Relaxed surfaces of GaMgAlGeAs4 (I-4)

Miller indices refer to the conventional cell with roughly a = 5.8 Å, c = 11.3 Å. A slab's termination, or an adsorbate's site, needn't be the most stable one. Unless it was free, the lattice is the bulk crystal's, which may come from another functional.

A (110) slab (3 Al, 12 As, 3 Ga, 3 Ge and 3 Mg atoms), relaxed in r2SCAN with the first 8 atoms held:
24
Lattice="6.9791 0 0 -2.1713 6.6327 0 0 0 24.6509" pbc="T T F"
Ga 0 0 11.346
As 0.087 2.468 11.256
Al 2.404 3.316 11.346
As 2.49 5.782 11.436
Ge 3.49 0 13.394
As 3.467 2.435 13.393
Mg -1.086 3.316 13.394
As -1.003 5.897 13.395
As 2.433 5.824 6.795
As -0.04 2.564 7.183
Al 6.613 0.134 7.706
Ga 2.167 3.634 7.703
Mg 1.421 6.553 9.133
As 3.583 2.513 9.329
Ge 5.89 3.31 9.267
As -1.044 5.753 9.328
As 2.505 5.775 15.339
Ga 2.432 3.309 15.474
Al -2.152 6.601 15.484
As 0.098 2.452 15.601
Ge 5.532 3.575 17.038
Mg 3.208 0.205 17.141
As 3.422 2.736 17.663
As -1.298 5.836 17.66

A (100) slab (4 Al, 16 As, 4 Ga, 4 Ge and 4 Mg atoms), relaxed in r2SCAN:
32
Lattice="5.7926 0 0 0 11.3014 0 0 0 26.0338" pbc="T T F"
As 5.012 1.918 7.028
As 0.869 3.778 7.028
Mg 2.929 2.846 8.416
Ge 3.594 7.936 8.713
Ga 5.5 0.553 8.883
Al 0.388 5.163 8.892
As 1.613 7.045 9.949
As 4.142 10.019 9.88
As 1.519 1.458 10.244
As 4.324 4.283 10.223
Mg 0.001 8.532 11.404
Al 2.919 0.015 11.628
Ge 0.009 2.854 11.584
Ga 2.875 5.683 11.633
As 4.399 1.446 13
As 1.395 4.27 13.002
As 4.29 7.097 13.034
As 1.502 9.921 13.032
Ga 0.022 0.032 14.401
Al 5.77 5.665 14.406
Ge 2.887 8.505 14.45
Mg 2.896 2.881 14.629
As 1.377 7.109 15.79
As 4.365 9.934 15.811
As 1.283 1.394 16.084
As 4.547 4.369 16.154
Al 2.508 10.814 17.141
Ga 3.189 6.204 17.151
Ge 5.095 2.285 17.321
Mg 5.76 8.497 17.617
As 3.677 7.568 19.006
As 2.028 9.429 19.006

A (102) slab (6 Al, 24 As, 6 Ga, 6 Ge and 6 Mg atoms), relaxed in r2SCAN with the first 16 atoms held:
48
Lattice="5.7926 0 0 0 16.1845 0 0 0 24.5709" pbc="T T F"
As 4.407 14.083 11.205
As 4.409 1.902 11.344
Al 0 3.946 11.275
As 4.282 5.899 11.295
Mg 0 7.992 11.275
As 4.28 10.084 11.256
Ga 0 12.038 11.275
Ge 0 16.084 11.275
As 1.511 3.917 13.227
Ga 2.896 1.873 13.297
Ge 2.896 5.919 13.297
Al 2.896 9.965 13.297
As 1.385 11.918 13.317
Mg 2.896 14.011 13.297
As 1.384 16.103 13.278
As 1.512 7.921 13.366
As 4.463 2.063 6.866
As 4.007 14.351 6.97
As 4.222 5.985 7.137
As 4.112 9.975 7.074
Mg 5.368 12.209 7.535
Ge 5.441 4.007 7.724
Al 5.407 8.063 7.739
Ga 5.391 16.132 7.711
Mg 2.983 1.957 9.115
As 1.536 8.076 9.188
Ge 2.937 10.102 9.186
Al 2.975 14.091 9.162
As 1.443 4.05 9.279
Ga 2.888 6.043 9.254
As 1.512 12.084 9.274
As 1.446 16.059 9.305
As 4.345 1.77 15.293
As 4.339 5.951 15.274
As 4.399 9.918 15.299
Al 0 15.97 15.326
Ga 0.086 7.919 15.414
Ge 0.036 11.895 15.381
As 4.449 13.931 15.368
Mg 0.085 3.866 15.455
Ge 2.546 1.813 16.841
Ga 2.528 13.929 16.812
Al 2.496 5.872 16.872
Mg 2.475 9.773 17.056
As 1.349 16.007 17.426
As 1.218 12.023 17.492
As 1.099 7.647 17.618
As 1.562 3.751 17.7

A (103) slab (8 Al, 32 As, 8 Ga, 8 Ge and 8 Mg atoms), relaxed in r2SCAN with the first 22 atoms held:
64
Lattice="10.7618 0 0 3.1179 11.1578 0 0 0 26.9522" pbc="T T F"
As 6.623 2.726 11.508
As 8.181 8.304 11.508
Mg 8.197 0.717 11.897
Mg 9.756 6.296 11.897
As 10.584 1.62 12.287
As 12.143 7.199 12.287
Ga 2.816 5.228 12.687
Ga 4.375 10.806 12.687
As 3.575 0.44 13.017
As 5.134 6.018 13.017
Ge 6.638 4.16 13.476
Ge 8.197 9.738 13.476
As 8.889 4.967 13.934
As 10.448 10.546 13.934
Al 10.46 3.092 14.266
Al 12.019 8.67 14.266
As 1.946 4.032 14.666
As 3.505 9.611 14.666
Mg 3.52 2.024 15.055
Mg 5.079 7.602 15.055
As 5.907 2.927 15.445
As 7.466 8.506 15.445
As 7.507 2.556 7.503
As 8.35 7.534 7.831
Ge 5.184 2.443 8.013
As 0.469 1.634 8.135
As 2.015 7.088 8.135
Al 8.962 0.862 8.459
Al 10.456 6.393 8.507
Mg 3.796 5.148 8.67
As 4.499 0.351 9.044
As 6.454 6.177 8.966
Mg 5.084 10.942 8.992
Ga 8.922 9.401 9.45
Ga 7.5 4.021 9.549
As 11.269 10.194 9.824
As 9.832 4.607 9.966
Ge 12.863 8.343 10.229
Ge 11.383 2.783 10.274
As 2.863 3.705 10.716
As 4.357 9.201 10.733
Al 4.363 1.774 11.113
Al 5.976 7.341 11.096
Ga 7.388 0.942 15.831
Ga 8.829 6.532 15.85
As 11.151 7.342 16.213
As 9.689 1.78 16.253
Ge 1.784 5.4 16.69
Ge 3.559 11.014 16.702
As 4.068 6.188 16.981
As 2.757 0.575 17.111
Al 5.771 4.5 17.397
Al 7.459 9.82 17.499
As 9.664 10.931 17.919
As 7.809 5.783 17.96
Mg 11.595 9.164 17.997
Mg 9.439 3.526 18.25
Ga 4.611 8.031 18.419
Ga 2.817 2.555 18.494
As 11.919 4.313 18.775
As 3.128 9.912 18.847
Ge 6.909 1.966 18.893
As 6.953 7.903 19.106
As 4.976 3.248 19.413

A (121) slab (5 Al, 20 As, 5 Ga, 5 Ge and 5 Mg atoms), relaxed in r2SCAN with the first 14 atoms held:
40
Lattice="6.9791 0 0 0.2326 10.7593 0 0 0 26.5539" pbc="T T F"
Ga 2.404 4.626 11.188
As 3.639 9.152 11.538
Ge 1.318 8.472 11.819
As 2.317 2.378 12.21
Al 6.979 1.559 12.45
As 1.341 6.221 12.747
Mg 5.893 5.406 13.081
As 7.126 10.004 13.306
Ga 4.808 9.252 13.713
As 5.811 3.019 14.063
Ge 3.49 2.339 14.344
As 4.721 7.004 14.735
Al 2.404 6.185 14.975
As 3.512 0.088 15.272
As 4.548 4.433 7.267
As 4.204 6.924 7.465
As 2.412 0.711 7.934
Al 2.583 3.112 8.053
Mg 1.784 7.051 8.298
Ga 0.403 0.248 9.09
As 1.082 4.681 9.064
Ge 5.768 3.942 9.346
As 7.142 8.605 9.631
Al 4.766 7.582 9.812
As 5.812 1.663 10.246
Mg 3.382 0.736 10.417
As 4.697 5.397 10.92
Mg 1.257 10.093 15.586
As 2.3 3.885 15.842
Ga 6.899 3.314 16.281
As 1.119 7.621 16.481
Ge 5.759 6.9 16.945
As 6.863 1.031 17.274
Al 4.642 0.003 17.542
Mg 3.763 3.628 17.942
As 6.069 4.78 18.04
Ga 2.571 8.602 18.091
Ge 1.686 0.231 18.575
As 4.906 8.501 18.583
As 3.549 1.416 19.274
